Relaxed structures from a DFT study of atomic H adsorbed on Mo(321) precovered with 7.2 C per nm²

They can include metastable forms and reference structures, such as a clean host or a free molecule. Learned potentials proposed many of the starting structures, and made any amorphous part.

A slab (C8HMo66), relaxed in rev-vdW-DF2 with the first 30 atoms held:
75
Lattice="9.9571 0 0 -1.9914 11.1768 0 0 0 22.5" pbc="T T F"
Mo 0 0 6
Mo 7.966 1.863 6
Mo 5.974 3.726 6
Mo 3.983 5.588 6
Mo 1.991 7.451 6
Mo 0 9.314 6
Mo 2.987 0.532 6.841
Mo 0.996 2.395 6.841
Mo 8.961 4.258 6.841
Mo 6.97 6.121 6.841
Mo 4.978 7.983 6.841
Mo 2.987 9.846 6.841
Mo 5.974 1.065 7.683
Mo 3.983 2.927 7.683
Mo 1.991 4.79 7.683
Mo 0 6.653 7.683
Mo 7.966 8.516 7.683
Mo 5.974 10.379 7.683
Mo 8.961 1.597 8.525
Mo 6.97 3.46 8.525
Mo 4.978 5.322 8.525
Mo 2.987 7.185 8.525
Mo 0.996 9.048 8.525
Mo -0.996 10.911 8.525
Mo 3.983 0.266 9.366
Mo 1.991 2.129 9.366
Mo 0 3.992 9.366
Mo 7.966 5.854 9.366
Mo 5.974 7.717 9.366
Mo 3.983 9.58 9.366
Mo 4.96 2.658 10.139
Mo 0.969 6.38 10.129
Mo 6.978 0.782 10.207
Mo 2.955 4.501 10.196
Mo -1.007 8.241 10.215
Mo 6.99 10.098 10.22
Mo 0.028 1.325 11.031
Mo 5.99 5.082 11.018
Mo 4.023 6.906 11.04
Mo 2.033 8.814 11.018
Mo 8.034 3.187 11.062
Mo 0.042 10.642 11.099
Mo 5.054 0 11.949
Mo 5.035 9.25 11.917
Mo 3.037 1.782 11.988
Mo 1.007 3.683 11.991
Mo -0.977 5.534 11.992
Mo 7.024 7.413 11.959
Mo 5.994 2.474 12.563
Mo 1.951 6.167 12.558
Mo 0.142 7.963 12.623
Mo 3.939 4.173 12.679
Mo 8.008 0.461 12.784
Mo 8 9.829 12.817
Mo 3.045 8.73 13.432
Mo 0.751 1.258 13.505
Mo 6.633 5.018 13.519
Mo 4.469 6.564 13.706
Mo 0.765 10.431 13.724
Mo 8.562 3.055 13.751
C 8.532 5.111 14.23
C 2.788 10.613 14.219
C 2.625 1.241 14.258
C 6.994 1.805 14.314
C 0.591 3.185 14.252
C 2.875 5.404 14.334
C 6.41 6.934 14.272
Mo 6.014 8.919 14.262
Mo 4.644 1.479 14.393
Mo 0.585 5.207 14.431
Mo 8.409 7.229 14.38
C -0.563 9.048 14.359
Mo 2.567 3.293 14.57
Mo 4.67 10.983 14.824
H 5.595 9.802 15.931

A slab (C8HMo66), relaxed in rev-vdW-DF2 with the first 30 atoms held:
75
Lattice="9.9571 0 0 -1.9914 11.1768 0 0 0 22.5" pbc="T T F"
Mo 0 0 6
Mo 7.966 1.863 6
Mo 5.974 3.726 6
Mo 3.983 5.588 6
Mo 1.991 7.451 6
Mo 0 9.314 6
Mo 2.987 0.532 6.841
Mo 0.996 2.395 6.841
Mo 8.961 4.258 6.841
Mo 6.97 6.121 6.841
Mo 4.978 7.983 6.841
Mo 2.987 9.846 6.841
Mo 5.974 1.065 7.683
Mo 3.983 2.927 7.683
Mo 1.991 4.79 7.683
Mo 0 6.653 7.683
Mo 7.966 8.516 7.683
Mo 5.974 10.379 7.683
Mo 8.961 1.597 8.525
Mo 6.97 3.46 8.525
Mo 4.978 5.322 8.525
Mo 2.987 7.185 8.525
Mo 0.996 9.048 8.525
Mo -0.996 10.911 8.525
Mo 3.983 0.266 9.366
Mo 1.991 2.129 9.366
Mo 0 3.992 9.366
Mo 7.966 5.854 9.366
Mo 5.974 7.717 9.366
Mo 3.983 9.58 9.366
Mo 2.973 4.511 10.128
Mo 6.959 10.104 10.132
Mo 6.96 0.795 10.221
Mo 4.994 2.639 10.208
Mo 0.984 6.385 10.214
Mo -0.98 8.231 10.201
Mo 0.054 1.359 11.03
Mo 6.019 5.029 11.04
Mo 4.03 6.953 11.025
Mo 0.047 10.627 11.039
Mo 8.01 3.201 11.105
Mo 2.035 8.793 11.103
Mo 3.009 1.814 11.9
Mo 6.982 7.397 11.858
Mo 1.03 3.743 12.004
Mo -0.965 5.544 11.988
Mo 5.027 9.317 11.999
Mo 3.02 11.125 11.99
Mo 8.153 0.53 12.626
Mo 3.941 4.266 12.558
Mo 2.176 6.123 12.616
Mo 7.941 9.833 12.57
Mo 5.997 2.303 12.81
Mo 0.029 7.891 12.807
Mo 1.022 1.352 13.46
Mo 5.026 6.96 13.462
Mo 6.436 4.737 13.684
Mo 0.471 10.31 13.679
Mo 8.638 3.079 13.76
Mo 2.678 8.654 13.763
C 0.664 3.282 14.246
Mo 7.947 7.181 14.218
Mo 3.951 1.553 14.288
C 7.421 1.576 14.345
C 4.909 3.526 14.316
C 8.345 5.125 14.327
C 1.466 7.152 14.346
C 4.67 8.882 14.258
C 2.371 10.684 14.347
Mo 0.399 5.383 14.38
C -1.056 9.115 14.364
Mo 4.373 10.979 14.376
Mo 2.626 3.664 14.585
Mo 6.616 9.307 14.585
H 2.97 2.246 15.765

A slab (C8HMo66), relaxed in rev-vdW-DF2 with the first 30 atoms held:
75
Lattice="9.9571 0 0 -1.9914 11.1768 0 0 0 22.5" pbc="T T F"
Mo 0 0 6
Mo 7.966 1.863 6
Mo 5.974 3.726 6
Mo 3.983 5.588 6
Mo 1.991 7.451 6
Mo 0 9.314 6
Mo 2.987 0.532 6.841
Mo 0.996 2.395 6.841
Mo 8.961 4.258 6.841
Mo 6.97 6.121 6.841
Mo 4.978 7.983 6.841
Mo 2.987 9.846 6.841
Mo 5.974 1.065 7.683
Mo 3.983 2.927 7.683
Mo 1.991 4.79 7.683
Mo 0 6.653 7.683
Mo 7.966 8.516 7.683
Mo 5.974 10.379 7.683
Mo 8.961 1.597 8.525
Mo 6.97 3.46 8.525
Mo 4.978 5.322 8.525
Mo 2.987 7.185 8.525
Mo 0.996 9.048 8.525
Mo -0.996 10.911 8.525
Mo 3.983 0.266 9.366
Mo 1.991 2.129 9.366
Mo 0 3.992 9.366
Mo 7.966 5.854 9.366
Mo 5.974 7.717 9.366
Mo 3.983 9.58 9.366
Mo 2.977 4.512 10.132
Mo 6.958 10.1 10.129
Mo 6.959 0.792 10.218
Mo 4.998 2.644 10.202
Mo 0.986 6.38 10.219
Mo -0.976 8.229 10.204
Mo 0.048 1.358 11.031
Mo 4.026 6.955 11.028
Mo 0.043 10.624 11.046
Mo 8.015 3.201 11.102
Mo 6.025 5.036 11.05
Mo 2.037 8.792 11.104
Mo 3.005 1.814 11.85
Mo 6.974 7.397 11.852
Mo 1.042 3.743 12.002
Mo -0.974 5.546 11.999
Mo 5.032 9.332 12.013
Mo 3.01 11.129 11.987
Mo 8.16 0.539 12.63
Mo 3.961 4.253 12.57
Mo 2.186 6.131 12.625
Mo 7.934 9.824 12.572
Mo 6.004 2.313 12.799
Mo 0.025 7.896 12.802
Mo 1.055 1.375 13.475
Mo 5.002 6.991 13.51
Mo 6.436 4.735 13.722
Mo 0.429 10.317 13.727
Mo 8.655 3.075 13.751
Mo 2.675 8.675 13.759
Mo 3.936 1.593 14.216
Mo 7.9 7.181 14.232
C 0.689 3.305 14.261
C 8.369 5.118 14.285
C 1.466 7.173 14.348
C 4.669 8.926 14.271
C 2.347 10.712 14.323
C 7.436 1.581 14.351
C 4.915 3.487 14.35
Mo 0.397 5.408 14.377
C -1.074 9.064 14.375
Mo 4.351 11.015 14.376
Mo 2.63 3.736 14.585
Mo 6.61 9.381 14.589
H 6.106 6.268 14.903

A slab (C8HMo66), relaxed in rev-vdW-DF2 with the first 30 atoms held:
75
Lattice="9.9571 0 0 -1.9914 11.1768 0 0 0 22.5" pbc="T T F"
Mo 0 0 6
Mo 7.966 1.863 6
Mo 5.974 3.726 6
Mo 3.983 5.588 6
Mo 1.991 7.451 6
Mo 0 9.314 6
Mo 2.987 0.532 6.841
Mo 0.996 2.395 6.841
Mo 8.961 4.258 6.841
Mo 6.97 6.121 6.841
Mo 4.978 7.983 6.841
Mo 2.987 9.846 6.841
Mo 5.974 1.065 7.683
Mo 3.983 2.927 7.683
Mo 1.991 4.79 7.683
Mo 0 6.653 7.683
Mo 7.966 8.516 7.683
Mo 5.974 10.379 7.683
Mo 8.961 1.597 8.525
Mo 6.97 3.46 8.525
Mo 4.978 5.322 8.525
Mo 2.987 7.185 8.525
Mo 0.996 9.048 8.525
Mo -0.996 10.911 8.525
Mo 3.983 0.266 9.366
Mo 1.991 2.129 9.366
Mo 0 3.992 9.366
Mo 7.966 5.854 9.366
Mo 5.974 7.717 9.366
Mo 3.983 9.58 9.366
Mo 6.968 10.116 10.145
Mo 6.939 0.793 10.208
Mo 4.949 2.662 10.191
Mo 2.955 4.515 10.16
Mo 0.987 6.361 10.2
Mo -0.964 8.24 10.19
Mo 0.055 1.345 10.988
Mo 4 6.938 11.013
Mo 7.999 3.192 11.076
Mo 6.027 5.043 11.058
Mo 2.049 8.786 11.058
Mo 0.07 10.65 11.064
Mo 7.032 7.432 11.814
Mo 2.998 1.806 12.018
Mo 0.999 3.732 12
Mo 8.963 5.528 11.979
Mo 5.058 9.291 11.973
Mo 3.031 11.135 12.007
Mo 8.053 0.549 12.647
Mo 3.935 4.346 12.592
Mo 7.991 9.848 12.598
Mo 5.894 2.384 12.695
Mo 0.08 7.928 12.683
Mo 2.093 6.146 12.763
Mo 5.128 6.857 13.428
Mo 0.672 1.336 13.482
Mo 2.818 8.613 13.55
Mo 8.441 3.106 13.763
Mo 0.592 10.437 13.768
Mo 6.288 4.749 13.961
C 0.483 3.259 14.222
Mo 8.032 7.202 14.174
C 2.53 1.288 14.305
C 8.289 5.152 14.276
C 4.733 8.706 14.266
C -0.884 9.087 14.31
C 2.543 10.489 14.338
C 7.11 1.634 14.354
Mo 2.558 3.335 14.418
C 4.734 3.504 14.403
Mo 0.348 5.262 14.377
Mo 4.548 10.783 14.43
H 1.819 6.67 14.546
Mo 4.522 1.378 14.569
Mo 6.666 9.215 14.604

A slab (C8HMo66), relaxed in rev-vdW-DF2 with the first 30 atoms held:
75
Lattice="9.9571 0 0 -1.9914 11.1768 0 0 0 22.5" pbc="T T F"
Mo 0 0 6
Mo 7.966 1.863 6
Mo 5.974 3.726 6
Mo 3.983 5.588 6
Mo 1.991 7.451 6
Mo 0 9.314 6
Mo 2.987 0.532 6.841
Mo 0.996 2.395 6.841
Mo 8.961 4.258 6.841
Mo 6.97 6.121 6.841
Mo 4.978 7.983 6.841
Mo 2.987 9.846 6.841
Mo 5.974 1.065 7.683
Mo 3.983 2.927 7.683
Mo 1.991 4.79 7.683
Mo 0 6.653 7.683
Mo 7.966 8.516 7.683
Mo 5.974 10.379 7.683
Mo 8.961 1.597 8.525
Mo 6.97 3.46 8.525
Mo 4.978 5.322 8.525
Mo 2.987 7.185 8.525
Mo 0.996 9.048 8.525
Mo -0.996 10.911 8.525
Mo 3.983 0.266 9.366
Mo 1.991 2.129 9.366
Mo 0 3.992 9.366
Mo 7.966 5.854 9.366
Mo 5.974 7.717 9.366
Mo 3.983 9.58 9.366
Mo 6.958 10.102 10.134
Mo 6.969 0.785 10.219
Mo 4.999 2.652 10.214
Mo 2.974 4.516 10.155
Mo 0.979 6.376 10.167
Mo -0.999 8.223 10.199
Mo 0.062 1.359 11.032
Mo 4.022 6.933 11.038
Mo 0.045 10.634 11.038
Mo 8.025 3.192 11.099
Mo 6.006 5.045 11.074
Mo 2.016 8.797 11.067
Mo 3.035 1.802 11.891
Mo 6.977 7.406 11.887
Mo 1.041 3.749 12.013
Mo -0.971 5.532 11.983
Mo 5.019 9.283 12.001
Mo 3.031 11.131 11.969
Mo 8.172 0.505 12.634
Mo 3.939 4.271 12.625
Mo 2.037 6.192 12.64
Mo 7.956 9.819 12.572
Mo 0.008 7.883 12.716
Mo 6.052 2.306 12.787
Mo 1.066 1.37 13.457
Mo 4.843 6.828 13.641
Mo 2.745 8.706 13.576
Mo 6.482 4.731 13.679
Mo 0.493 10.271 13.684
Mo 8.682 3.065 13.763
Mo 7.981 7.156 14.217
C 4.682 8.866 14.237
Mo 3.988 1.527 14.262
C 0.739 3.289 14.265
C 5.005 3.433 14.3
C 8.4 5.107 14.326
C 3.204 5.746 14.291
C 2.405 10.667 14.279
C 7.481 1.564 14.367
Mo 0.428 5.309 14.414
C -1.002 9.048 14.364
Mo 4.42 10.992 14.373
Mo 6.61 9.265 14.566
Mo 2.698 3.736 14.705
H 2.978 2.195 15.738
